Relaxed structures from a DFT study of As on Si's site next to interstitial H in SiO2 (P3221)

They can include metastable forms and reference structures, such as a clean host or a free molecule. Learned potentials proposed many of the starting structures, and made any amorphous part.

A periodic cell (AsHO96Si47), relaxed in HSE06:
145
Lattice="-12.2981 4.2602 0 -2.4596 -12.7805 0 7.3788 4.2602 10.8321" pbc="T T T"
Si -6.182 -10.537 0.02
Si -8.552 -6.242 0.03
Si -6.103 -1.99 0.019
H -14.032 -5.049 0.051
As -13.326 -7.565 0.635
O -7.07 -6.006 0.614
O -7.128 2.506 0.637
O -2.183 -5.991 0.656
O -9.557 -1.764 0.654
O -4.646 -1.762 0.659
O -12.065 2.45 0.719
O -4.821 -10.17 0.777
O -12.06 -6.337 0.844
O -2.349 -10.699 0.942
O -2.213 -2.598 1.111
O -12.007 -2.516 1.14
O -4.728 1.633 1.118
O -9.579 1.775 1.106
O -4.627 -6.747 1.163
O -7.103 -2.459 1.194
O -9.479 -6.735 1.255
Si -3.714 -10.686 1.807
Si -6.086 -6.503 1.795
Si -1.161 -6.527 1.783
Si -3.632 -2.278 1.798
Si -8.567 -2.249 1.828
Si -10.996 1.977 1.833
Si -6.141 1.971 1.796
Si -10.915 -6.597 1.959
O -6.622 -7.879 2.433
O -1.685 -7.908 2.423
O -1.613 0.644 2.415
O -9.067 -3.637 2.469
O -4.173 -3.622 2.488
O -11.463 0.59 2.489
O -6.71 0.623 2.454
O -11.286 -7.993 2.695
O -3.472 -1.138 2.925
O -5.99 3.093 2.938
O -3.566 -9.646 3.021
O -10.913 -5.397 3.033
O -6.031 -5.39 2.963
O -1.047 -5.43 2.967
O 1.433 -1.164 2.993
O -8.539 -1.143 3.004
Si -7.531 -8.54 3.587
Si -2.598 -8.504 3.607
Si -5.108 -4.256 3.635
Si -0.118 -4.299 3.631
Si -7.603 0 3.639
Si -2.539 -0.006 3.577
Si -9.956 -4.262 3.659
Si -9.951 4.217 3.709
O -3.526 -7.349 4.223
O -3.482 1.122 4.229
O 1.4 1.17 4.195
O -8.492 -7.437 4.259
O -1.055 -3.151 4.26
O -6.043 -3.125 4.296
O -8.522 1.143 4.305
O -10.859 -3.133 4.357
O -1.591 -0.635 4.72
O -4.109 3.618 4.723
O -1.66 -9.125 4.765
O -8.992 -4.91 4.775
O -4.172 -4.883 4.791
O 0.81 -4.901 4.803
O -6.634 -0.617 4.767
O -9.198 3.6 4.976
Si -8.527 -6.31 5.412
Si -3.607 -6.258 5.4
Si -6.091 -1.977 5.431
Si -1.122 -2.017 5.406
Si -3.601 2.242 5.385
Si 1.313 2.264 5.39
Si 1.34 -6.253 5.494
Si -8.575 2.219 5.507
O -7.055 -6.115 6.023
O -2.148 -6.018 6.032
O -4.617 -1.708 6.021
O -7.095 2.549 6.039
O 0.325 -1.803 6.08
O -2.168 2.479 6.072
O 2.758 2.489 6.059
O -9.528 -1.718 6.18
O -2.168 -2.476 6.542
O -4.641 1.75 6.513
O 0.298 1.736 6.526
O -4.584 -6.814 6.557
O 0.305 -6.73 6.635
O -7.058 -2.451 6.629
O -7.082 6.012 6.579
O 2.769 -2.591 6.684
Si -6.046 -6.588 7.183
Si -1.174 -6.502 7.222
Si -3.623 -2.22 7.182
Si -6.081 2.015 7.175
Si -1.142 1.972 7.207
Si 3.765 2.014 7.228
Si 1.301 -2.28 7.276
Si -8.493 -2.217 7.321
O -4.174 -3.608 7.789
O -6.678 0.65 7.757
O -1.679 -7.889 7.861
O -8.992 -3.624 7.926
O 0.732 -3.629 7.939
O -1.638 0.593 7.87
O 3.235 0.659 7.911
O -4.093 4.825 7.855
O -5.987 -5.443 8.312
O -1.178 -5.368 8.368
O -3.532 -1.128 8.358
O 1.375 -1.121 8.393
O -5.981 3.103 8.363
O -1.051 3.09 8.364
O 3.856 3.158 8.362
O 3.898 -5.398 8.513
Si -5.067 -4.286 8.934
Si 2.338 -8.512 9.047
Si -2.607 0.003 9.022
Si -7.506 0.107 9.033
Si -5.05 4.239 9.012
Si -0.144 4.245 9.012
Si -0.247 -4.25 9.055
Si 2.29 0.027 9.054
O 3.775 -3.03 9.619
O -3.521 1.177 9.628
O -5.976 5.403 9.628
O 1.413 -7.363 9.686
O -6.015 -3.215 9.7
O -1.171 -3.103 9.701
O 1.328 1.151 9.69
O -1.107 5.363 9.651
O -4.111 -4.909 10.089
O -6.406 -0.216 10.148
O 0.63 -4.914 10.226
O -1.723 -0.613 10.225
O 3.214 -0.564 10.235
O -4.145 3.643 10.203
O 5.691 3.61 10.221
O 0.783 3.652 10.189
Si 3.744 -1.965 10.83
Si 6.192 2.205 10.831
Si -3.623 2.251 10.822
Si -1.176 6.498 10.786

A periodic cell (AsHO96Si47, charge +1, net moment 1 μB), relaxed in HSE06:
145
Lattice="-12.2981 4.2602 0 -2.4596 -12.7805 0 7.3788 4.2602 10.8321" pbc="T T T"
Si -6.058 -10.555 0.002
Si -8.527 -6.262 0.012
As -13.296 -6.177 0.047
Si -10.969 -2.007 0.004
Si -8.549 2.255 0.016
O -4.592 -10.321 0.644
O -2.158 -6.038 0.632
O -9.511 -1.776 0.636
O -4.633 -1.774 0.635
O -11.973 2.464 0.615
O -7.091 2.532 0.63
O -7.093 -6.014 0.684
O -11.983 -5.606 1.003
O -4.622 -6.762 1.141
O -9.584 -6.722 1.149
O -2.174 -2.475 1.063
O -2.117 -11.047 1.186
O -11.975 -2.45 1.177
O -7.07 -2.536 1.154
O -9.532 1.752 1.191
O -4.624 1.782 1.159
Si -3.61 -10.776 1.83
Si -6.059 -6.509 1.818
Si -1.143 -6.507 1.796
Si -8.516 -2.269 1.804
Si -3.606 -2.255 1.776
Si -10.995 1.996 1.817
Si -6.084 2.029 1.791
Si -10.927 -6.449 1.967
O -1.599 -7.924 2.415
O -11.578 -7.841 2.419
O -6.607 0.652 2.434
O -6.566 -7.891 2.469
O -9.046 -3.638 2.471
O -4.075 -3.63 2.473
O 0.755 -3.62 2.479
O -1.616 0.623 2.491
O -3.505 -9.635 2.945
O -3.516 -1.117 2.912
O 1.352 -1.107 2.939
O -6.02 3.158 2.939
O -5.964 -5.381 2.964
O -1.111 -5.393 2.962
O -8.444 -1.142 2.954
O -10.761 -5.47 3.216
Si -7.54 -8.499 3.601
Si -2.549 -8.503 3.579
Si -0.187 -4.254 3.627
Si -5.035 -4.245 3.62
Si -7.529 0.017 3.593
Si -2.608 0.005 3.615
Si -10.011 4.28 3.605
Si -9.875 -4.22 3.721
O -3.464 -7.312 4.139
O -8.481 -7.336 4.206
O -5.969 -3.093 4.245
O -8.48 1.139 4.242
O -3.546 1.165 4.218
O -10.84 -3.096 4.335
O -1.135 -3.126 4.275
O 1.369 1.155 4.275
O -9.051 3.644 4.73
O -1.664 -9.123 4.772
O -4.154 -4.884 4.817
O 0.74 -4.875 4.788
O -6.587 -0.595 4.751
O -1.744 -0.639 4.811
O -4.188 3.642 4.783
O -8.889 -4.795 4.858
Si -8.504 -6.26 5.41
Si -3.589 -6.286 5.369
Si -6.087 -1.977 5.4
Si -1.22 -2.021 5.447
Si -8.565 2.26 5.397
Si -3.651 2.257 5.404
Si 1.29 2.275 5.437
Si 1.297 -6.219 5.465
O -7.034 -6.14 6.044
O -2.17 -6.024 6.077
O 0.229 -1.762 6.094
O -4.657 -1.731 6.098
O -9.572 -1.639 6.139
O -7.122 2.491 6.073
O -2.206 2.506 6.063
O 2.732 2.513 6.108
O -4.581 -6.962 6.45
O -7.118 -2.48 6.536
O 2.706 -2.488 6.538
O -4.662 1.72 6.543
O -7.087 6.028 6.536
O 0.292 -6.752 6.607
O -2.226 -2.539 6.606
O 0.258 1.781 6.57
Si -6.022 -6.766 7.117
Si -1.17 -6.524 7.24
Si 1.268 -2.257 7.221
Si -8.549 -2.239 7.221
Si -6.106 1.962 7.203
Si -1.195 2.013 7.218
Si 3.768 1.975 7.217
Si -3.671 -2.257 7.251
O -4.142 4.66 7.749
O 3.204 -7.894 7.812
O -6.626 0.564 7.831
O 3.254 0.586 7.843
O -1.686 -7.905 7.882
O -4.278 -3.605 7.916
O 0.765 -3.641 7.869
O -1.717 0.625 7.852
O -5.87 -5.726 8.339
O -1.108 -5.402 8.399
O -3.568 -1.167 8.439
O 1.37 -1.149 8.388
O -6.031 3.023 8.418
O -1.117 3.127 8.384
O 3.883 3.051 8.421
O 3.885 -5.481 8.477
Si 2.339 -8.553 9
Si -5.124 -4.471 8.95
Si -0.143 -4.281 9.035
Si -7.559 0.02 9.017
Si -2.607 -0.009 9.032
Si 2.311 -0.004 9.014
Si -5.056 4.169 8.988
Si -0.169 4.255 9.034
O -6.423 -3.541 9.462
O 3.812 -3.101 9.646
O 1.381 1.148 9.641
O -5.946 5.367 9.602
O 1.415 -7.467 9.731
H -7.221 -4.039 9.747
O -1.068 -3.162 9.729
O -3.551 1.105 9.704
O -1.093 5.413 9.676
O 0.835 -4.932 10.141
O 5.896 3.64 10.067
O -4.218 -4.884 10.211
O -1.644 -0.635 10.161
O 3.246 -0.607 10.185
O -4.102 3.621 10.162
O 0.753 3.627 10.197
O -6.602 -0.478 10.273
Si 3.76 -1.988 10.825
Si 1.294 2.244 10.82
Si 6.266 2.212 10.77

A periodic cell (AsHO96Si47, charge +2), relaxed in HSE06:
145
Lattice="-12.2981 4.2602 0 -2.4596 -12.7805 0 7.3788 4.2602 10.8321" pbc="T T T"
Si -6.087 -10.518 0.005
Si -8.625 -6.249 0.015
Si -1.172 -1.973 0.022
Si -8.528 2.321 0.013
Si -13.543 -6.328 0.099
O -9.541 -2.087 0.523
O -4.622 -10.286 0.637
O -4.627 -1.764 0.627
O -12.004 2.523 0.644
O -12.086 -6.004 0.701
O -7.195 -6.003 0.7
O -2.255 -6.011 0.686
O -7.077 2.559 0.67
O -4.73 -6.829 1.02
O -12.101 -2.544 1
O -9.632 -6.792 1.141
O -7.065 -2.554 1.144
O -2.201 -11.182 1.249
O -2.167 -2.463 1.183
O -9.533 1.818 1.177
O -4.621 1.765 1.175
Si -3.665 -10.813 1.829
Si -6.124 -6.565 1.782
Si -11.055 -6.512 1.826
Si -1.212 -6.549 1.781
Si -8.526 -2.371 1.77
Si -3.641 -2.271 1.801
Si -11.007 1.998 1.791
Si -6.073 2.016 1.805
O -1.684 -7.932 2.437
O -4.139 -3.679 2.398
O -11.497 0.6 2.416
O -6.616 0.62 2.413
O -6.593 -7.951 2.469
O -11.584 -7.897 2.471
O -9.008 -3.695 2.527
O -1.799 0.614 2.455
O -8.534 -1.124 2.81
O -5.968 -5.468 2.948
O -1.022 -5.452 2.935
O -3.552 -9.685 2.978
O -10.935 -5.409 2.989
O -3.617 -1.184 2.995
O 1.324 -1.179 3.001
O -6.004 3.075 3.021
Si -7.54 -0.074 3.509
Si -7.499 -8.575 3.648
Si -2.621 -8.534 3.609
Si -5.056 -4.301 3.568
Si -0.124 -4.289 3.582
Si -2.673 -0.046 3.628
Si -10.121 4.299 3.573
Si -9.992 -4.293 3.662
O -3.548 -7.381 4.24
O -6.021 -3.161 4.181
O -1.083 -3.165 4.219
O -8.518 1.107 4.18
O -8.432 -7.429 4.288
O -10.918 -3.131 4.273
O -3.59 1.071 4.343
O 1.283 1.152 4.277
O 0.823 -4.876 4.746
O -6.683 -0.688 4.711
O -1.678 -0.662 4.741
O -1.671 -9.12 4.778
O -9.097 -4.937 4.836
O -4.12 -4.876 4.751
O -9.162 3.707 4.806
O -4.164 3.56 4.854
Si -6.094 -2.059 5.346
Si -8.518 -6.306 5.439
Si -3.6 -6.256 5.398
Si 1.317 -6.255 5.419
Si -1.165 -2.046 5.368
As -8.593 2.254 5.379
Si 1.326 2.297 5.425
Si -3.529 2.215 5.465
O -2.144 -6.027 6.041
O -4.632 -1.784 5.968
O 0.304 -1.807 6.015
O -9.513 -1.748 6.033
O -2.034 2.493 5.995
O 2.823 2.479 5.988
O -7.062 2.583 6.019
O -7.079 -6.026 6.088
H -7.038 3.492 6.368
O -7.065 -2.554 6.527
O -2.163 -2.516 6.547
O -4.601 -6.735 6.571
O 0.318 -6.71 6.598
O 2.744 -2.592 6.607
O -7.061 5.889 6.578
O 0.398 1.821 6.658
O -4.334 1.657 6.77
Si -3.634 -2.254 7.139
Si -6.039 -6.478 7.232
Si -1.15 -6.49 7.223
Si 1.234 -2.264 7.236
Si -8.497 -2.235 7.187
Si 3.786 2.002 7.194
Si -1.078 2.078 7.228
O 3.247 0.624 7.838
O -1.643 -7.868 7.895
O 3.264 -7.825 7.903
O -4.149 -3.566 7.892
O 0.774 -3.633 7.901
O -1.602 0.711 7.93
O -4.085 4.925 7.914
O -3.563 -1.034 8.222
O -6.197 0.473 8.217
Si -5.078 1.588 8.158
O 3.948 -5.297 8.257
O 1.361 -1.103 8.326
O 3.874 3.147 8.315
O -5.983 -5.359 8.386
O -1.124 -5.358 8.376
O -1.107 3.212 8.366
O -5.679 2.994 8.628
Si -2.602 0.006 8.942
Si 2.31 -8.489 9.016
Si -5.074 -4.21 9.046
Si 2.294 0.031 9
Si -0.142 4.318 9.043
Si -0.188 -4.245 9.053
Si -7.47 -0.023 9.119
Si -4.925 4.345 9.143
O -3.774 1.257 9.381
O -1.106 -3.056 9.648
O 3.913 -3.043 9.567
O 1.359 1.175 9.625
O 1.353 -7.375 9.673
O -6.033 -3.087 9.69
O -5.984 5.379 9.729
O -1.07 5.461 9.689
O 0.739 -4.876 10.21
O -4.136 -4.82 10.207
O -1.865 -0.598 10.223
O 3.204 -0.607 10.161
O 0.74 3.646 10.215
O 5.691 3.638 10.167
O -3.926 3.776 10.295
O -6.815 -0.689 10.421
Si 3.712 -1.998 10.787
Si -3.646 2.293 10.818
Si 1.298 2.263 10.817

A periodic cell (AsHO96Si47, charge -2), relaxed in HSE06:
145
Lattice="-12.2981 4.2602 0 -2.4596 -12.7805 0 7.3788 4.2602 10.8321" pbc="T T T"
Si -3.653 -6.293 0.017
As -1.464 -2.488 0.022
Si -8.602 2.24 0.039
Si -5.964 -1.934 0.057
H -1.027 -3.917 0.445
O -4.732 -10.21 0.633
O -12.093 -6.067 0.612
O -9.499 -1.754 0.601
O -12.152 2.452 0.593
O -2.215 -6.129 0.69
O -7.151 -6.031 0.67
O -4.533 -1.686 0.723
O -7.174 2.515 0.733
O -2.24 -11.099 1.081
O -9.615 -6.786 1.088
O -11.981 -2.356 1.132
O -9.656 1.77 1.15
O -4.697 1.752 1.087
O -4.697 -6.757 1.152
O -7.035 -2.429 1.171
Si -3.703 -10.841 1.705
Si -11.156 2.025 1.743
Si -11.058 -6.532 1.754
Si -6.14 -6.543 1.819
Si -1.135 -6.517 1.812
Si -8.512 -2.248 1.771
Si -6.108 1.975 1.811
O -2.123 -2.348 1.939
Si -3.671 -2.144 2.041
O -1.521 -7.957 2.436
O -11.548 -7.902 2.427
O -6.649 -7.933 2.446
O -9.038 -3.644 2.382
O -1.806 0.634 2.441
O 0.737 -3.609 2.493
O -4.423 -3.52 2.475
O -6.623 0.591 2.453
O -3.486 -9.689 2.851
O -10.919 -5.396 2.893
O 1.298 -1.104 2.916
O -6.069 -5.464 3.014
O -1.13 -5.415 2.987
O -8.489 -1.16 2.963
O -5.988 3.049 3.012
O -3.886 -0.976 3.165
Si -2.545 -8.58 3.522
Si -9.955 -4.282 3.548
Si -7.554 -8.549 3.631
Si -5.159 -4.292 3.65
Si -0.191 -4.262 3.619
Si -7.53 -0.049 3.621
Si -2.699 0.017 3.625
Si -10.015 4.229 3.576
O -3.453 -7.385 4.112
O -8.523 -7.426 4.248
O -10.89 -3.166 4.228
O -8.443 1.074 4.316
O 1.435 1.122 4.309
O -3.479 1.245 4.31
O -1.081 -3.207 4.428
O -6.114 -3.277 4.452
O -8.99 -4.91 4.672
O -4.062 -4.899 4.664
O 0.796 -4.928 4.709
O -6.584 -0.7 4.747
O -1.717 -0.653 4.725
O -9.04 3.579 4.686
O -1.69 -9.189 4.751
O -4.145 3.687 4.812
Si -3.529 -6.282 5.287
Si -8.539 -6.28 5.393
Si 1.334 -6.281 5.364
Si -1.164 -1.977 5.442
Si -8.525 2.247 5.413
Si -6.096 -2.042 5.482
Si 1.315 2.249 5.451
Si -3.603 2.323 5.475
O -7.07 -6.116 6.023
O -2.093 -6.052 5.976
O -9.498 -1.716 5.953
O -4.626 -1.79 6.085
O 0.287 -1.667 6.086
O -7.083 2.515 6.075
O -2.167 2.584 6.149
O 2.712 2.565 6.172
O -4.548 -6.788 6.407
O 0.339 -6.765 6.54
O -7.132 6.093 6.523
O -2.144 -2.416 6.646
O 2.747 -2.44 6.58
O -4.631 1.732 6.569
O 0.272 1.731 6.569
O -7.083 -2.421 6.69
Si -5.989 -6.637 7.11
Si -1.113 -6.502 7.179
Si -8.599 -2.226 7.199
Si 1.302 -2.172 7.233
Si -6.072 2.008 7.233
Si -3.618 -2.249 7.256
Si -1.147 2.025 7.26
Si 3.788 2.104 7.306
O -3.839 4.64 7.611
O 3.097 -7.847 7.74
O -1.667 -7.844 7.874
O -4.087 -3.649 7.878
O 0.796 -3.553 7.884
O -6.641 0.643 7.872
O -1.709 0.648 7.882
O 3.299 0.681 7.908
O -5.858 -5.515 8.259
O -1.07 -5.33 8.288
O 3.71 -5.334 8.333
O -3.586 -1.119 8.409
O 1.402 -1.052 8.389
O -5.905 3.118 8.372
O -0.981 3.102 8.442
O 3.886 3.177 8.48
Si -4.874 4.301 8.831
Si -5.06 -4.332 8.978
Si -0.172 -4.201 9
Si -7.59 -0.012 9.002
Si -2.642 0.021 9.038
Si 2.324 -8.363 9.108
Si 2.37 0.055 9.058
Si -0.079 4.282 9.063
O -5.59 5.661 9.107
O 1.206 -7.185 9.474
O -6.013 -3.193 9.593
O -1.135 -3.055 9.601
O 3.791 -3.14 9.684
O -3.579 1.144 9.692
O 1.461 1.188 9.741
O -1.053 5.375 9.725
O -6.661 -0.709 10.115
O -3.984 3.688 10.05
O -4.145 -4.907 10.173
O 0.677 -4.786 10.232
O -1.698 -0.588 10.196
O 3.278 -0.635 10.198
O 0.89 3.691 10.206
O 5.703 4.218 10.327
Si 1.222 -6.226 10.76
Si -6.155 -2.097 10.762
Si -1.206 -1.991 10.808
Si -3.587 2.333 10.787

A periodic cell (AsHO96Si47, charge -1, net moment 1 μB), relaxed in HSE06:
145
Lattice="-12.2981 4.2602 0 -2.4596 -12.7805 0 7.3788 4.2602 10.8321" pbc="T T T"
Si -5.971 -10.468 0.039
Si -8.576 -6.274 0.029
Si -1.175 -2.054 0.027
As -13.662 -7.32 0.337
O -12.192 -6.211 0.645
O -9.593 -1.807 0.622
O -7.03 2.511 0.593
O -4.532 -10.199 0.695
O -7.145 -6.005 0.717
O -2.216 -5.988 0.661
O -4.652 -1.775 0.667
O -12.034 2.395 0.698
O -4.673 -6.751 1.124
O -9.631 -6.73 1.147
O -12.054 -2.569 1.107
O -7.117 -2.51 1.118
O -9.503 1.888 1.13
O -2.205 -2.531 1.167
O -4.568 1.813 1.161
Si -11.109 -6.516 1.783
Si -6.101 -6.53 1.824
Si -1.195 -6.549 1.78
Si -8.564 -2.266 1.774
Si -3.649 -2.286 1.823
Si -10.948 2.01 1.819
Si -6.046 2.01 1.765
O -2.123 -10.76 1.902
Si -3.69 -10.623 2.025
O -9.059 -3.636 2.443
O -6.578 0.621 2.387
O -6.614 -7.916 2.459
O -1.759 -7.882 2.464
O -4.166 -3.673 2.452
O -11.35 0.585 2.464
O -1.903 0.753 2.477
O -11.47 -7.879 2.572
O -0.998 -5.406 2.912
O -10.997 -5.33 2.893
O -8.457 -1.127 2.912
O -5.993 -5.446 3.015
O -3.568 -1.19 3.003
O 1.377 -1.14 2.988
O -6.014 3.1 2.953
O -3.88 -9.458 3.146
Si -7.532 -8.559 3.617
Si -2.687 -8.482 3.636
Si -10.007 -4.273 3.581
Si -5.087 -4.271 3.633
Si -0.056 -4.286 3.573
Si -7.5 -0.003 3.556
Si -2.669 -0.015 3.643
Si -9.989 4.252 3.663
O -6.044 -3.125 4.228
O -0.985 -3.11 4.163
O -8.438 1.119 4.227
O -8.466 -7.442 4.293
O -3.461 -7.238 4.29
O -10.866 -3.116 4.298
O -3.633 1.015 4.415
O 1.385 1.076 4.392
O -1.737 -9.173 4.747
O -9.062 -4.94 4.703
O -6.553 -0.621 4.704
O -1.591 -0.617 4.682
O 0.813 -4.898 4.787
O -4.158 -4.814 4.831
O -9.059 3.594 4.803
O -4.137 3.579 4.759
Si -1.065 -1.993 5.323
Si -8.539 -6.283 5.408
Si -6.066 -1.997 5.384
Si -8.509 2.22 5.403
Si 1.292 2.279 5.445
Si 1.325 -6.268 5.46
Si -3.604 -6.183 5.476
Si -3.621 2.233 5.465
O -4.598 -1.797 6.011
O 0.38 -1.772 6
O -7.04 2.499 5.998
O -7.089 -6.03 6.057
O -2.151 2.487 6.067
O 2.743 2.585 6.086
O -2.174 -5.92 6.161
O -9.561 -1.739 6.181
O -7.089 -2.456 6.532
O -2.085 -2.478 6.458
O -4.631 -6.8 6.555
O 0.273 -6.779 6.57
O 2.808 -2.555 6.58
O 0.315 1.809 6.64
O -7.097 6.057 6.578
O -4.595 1.82 6.679
Si -3.543 -2.326 7.118
Si -6.076 -6.534 7.212
Si 1.345 -2.265 7.196
Si -6.096 2.019 7.212
Si -1.158 2.01 7.242
Si 3.757 2.068 7.23
Si -1.152 -6.502 7.26
Si -8.485 -2.234 7.289
O -3.922 -3.803 7.631
O -6.655 0.633 7.784
O -1.704 -7.89 7.863
O -8.975 -3.64 7.909
O 0.779 -3.613 7.866
O -1.665 0.618 7.861
O 3.244 0.685 7.872
O -4.174 4.878 7.859
O -5.922 -5.419 8.348
O -3.463 -1.226 8.3
O 1.41 -1.12 8.329
O -6.09 3.14 8.37
O -1.115 3.125 8.407
O 3.86 3.179 8.395
O -1.001 -5.436 8.456
O 3.925 -5.415 8.478
Si -4.925 -4.23 8.841
Si -2.601 -0.06 8.985
Si 2.311 0.027 9.007
Si -7.502 0.079 9.05
Si -5.102 4.237 9.012
Si -0.162 4.262 9.03
Si 2.373 -8.501 9.062
Si -0.095 -4.254 9.062
O -5.721 -2.944 9.27
O 3.775 -3.051 9.606
O -3.57 1.048 9.645
O 1.355 1.151 9.649
O 1.48 -7.34 9.721
O -1.055 -3.148 9.722
O -6.023 5.364 9.69
O -1.094 5.384 9.692
O -4.007 -4.856 10.037
O -4.163 3.56 10.131
O 0.886 -4.838 10.198
O -1.666 -0.645 10.158
O 3.217 -0.582 10.191
O 0.795 3.644 10.173
O 5.73 3.6 10.215
H -5.741 -0.721 10.298
O -6.543 -0.186 10.299
Si 3.726 -1.982 10.813
Si -3.659 2.181 10.792
Si 1.287 2.256 10.818
Si -1.116 6.577 10.778

A periodic cell (AsHO96Si47, charge +1, net moment 1 μB), relaxed in HSE06:
145
Lattice="-12.2981 4.2602 0 -2.4596 -12.7805 0 7.3788 4.2602 10.8321" pbc="T T T"
Si -6.104 -10.472 0.025
Si -13.539 -6.349 0.096
Si -1.144 -1.924 0.069
O -9.521 -2.164 0.433
O -4.625 -1.774 0.627
O -4.642 -10.232 0.661
O -12.098 -6.057 0.744
O -7.212 -5.986 0.658
O -2.283 -6.035 0.711
O -12.003 2.601 0.727
O -7.081 2.572 0.675
O -4.764 -6.846 1.018
O -12.097 -2.505 0.966
O -9.631 -6.802 1.113
O -7.05 -2.649 1.053
O -9.548 1.82 1.123
O -2.238 -11.193 1.212
O -2.166 -2.452 1.192
O -4.637 1.792 1.186
Si -8.51 -2.45 1.68
Si -3.678 -10.803 1.825
Si -11.041 -6.571 1.847
Si -6.166 -6.561 1.758
Si -1.198 -6.548 1.775
Si -3.642 -2.271 1.807
Si -10.977 2.015 1.829
Si -6.1 1.999 1.822
O -6.675 -7.931 2.444
O -1.633 -7.944 2.437
O -9.011 -3.775 2.427
O -4.132 -3.682 2.403
O -11.504 0.6 2.388
O -6.636 0.589 2.38
O -1.84 0.638 2.45
O -11.509 -7.968 2.489
O -8.526 -1.215 2.704
O -5.985 -5.465 2.922
O -1.019 -5.449 2.925
O -3.519 -9.688 2.977
O -10.914 -5.463 3.011
O -3.625 -1.181 2.999
O 1.398 -1.204 3.056
O -6.029 3.05 3.052
Si -7.651 -0.079 3.446
Si -2.568 -8.554 3.607
Si -9.959 -4.319 3.618
Si -5.065 -4.312 3.558
Si -0.111 -4.286 3.568
Si -2.682 -0.042 3.635
Si -7.542 -8.57 3.651
Si -9.958 4.196 3.671
O -8.717 1.013 4.006
O -3.492 -7.403 4.246
O -6.03 -3.177 4.168
O -1.073 -3.169 4.21
O -10.87 -3.139 4.222
O -8.462 -7.43 4.316
O 1.428 1.09 4.321
O -3.601 1.059 4.374
O -6.764 -0.709 4.648
O -4.133 -4.91 4.734
O 0.822 -4.901 4.725
O -1.658 -0.659 4.717
O -1.62 -9.171 4.756
O -9.017 -4.906 4.783
O -9.001 3.615 4.844
O -4.132 3.583 4.806
Si -6.134 -2.041 5.303
Si -8.484 -6.273 5.438
Si -3.579 -6.271 5.392
Si 1.335 -6.276 5.381
Si -1.145 -2.042 5.358
As -8.277 2.15 5.43
Si 1.377 2.255 5.43
Si -3.542 2.242 5.459
O -4.668 -1.753 5.924
O -7.011 -6.036 6.036
O -2.129 -6.013 6.036
O -9.514 -1.772 6.031
O 0.304 -1.818 6.018
O -2.043 2.502 5.988
O 2.835 2.513 6.061
O 0.326 -6.753 6.546
O -7.069 -2.56 6.51
O 2.788 -2.639 6.532
O -2.194 -2.502 6.501
O -4.566 -6.763 6.574
O 0.394 1.798 6.629
O -7.135 2.938 6.589
O -6.997 6.078 6.65
O -4.381 1.746 6.764
Si -3.662 -2.23 7.088
H -7.599 3.651 7.059
Si -6.014 -6.493 7.212
Si -1.12 -6.491 7.202
Si 1.343 -2.281 7.159
Si -8.495 -2.245 7.183
Si -1.073 2.075 7.205
Si 3.828 2.065 7.244
O -4.173 -3.545 7.844
O -1.618 -7.863 7.883
O 3.267 -7.83 7.917
O 0.82 -3.608 7.897
O 3.384 0.64 7.875
O -1.617 0.719 7.911
O -4.081 4.923 7.904
Si -5.14 1.657 8.141
O 1.447 -1.088 8.242
O -3.592 -1.015 8.175
O -6.221 0.506 8.197
O -1.066 -5.355 8.345
O 3.96 -5.318 8.263
O -1.083 3.216 8.338
O -5.966 -5.369 8.364
O 3.846 3.183 8.398
O -5.66 3.017 8.784
Si -2.636 0.02 8.91
Si -5.061 -4.209 9.014
Si -0.158 -4.215 9.022
Si 2.355 0.019 8.963
Si -0.119 4.314 9.026
Si 2.316 -8.456 9.055
Si -7.464 -0.03 9.113
Si -4.873 4.381 9.183
O -3.794 1.27 9.347
O 3.9 -3.079 9.594
O -1.115 -3.048 9.606
O 1.425 1.188 9.552
O 1.367 -7.324 9.691
O -6.022 -3.104 9.684
O -1.037 5.462 9.673
O -5.905 5.44 9.772
O -4.098 -4.817 10.155
O 0.728 -4.835 10.221
O -1.905 -0.609 10.184
O 3.206 -0.628 10.165
O 0.755 3.627 10.195
O 5.7 3.682 10.211
O -3.83 3.816 10.3
O -6.769 -0.697 10.397
Si -1.266 -1.988 10.809
Si 3.695 -2.023 10.798
Si 1.323 2.237 10.774
Si -3.631 2.299 10.773
Si -1.138 6.587 10.826
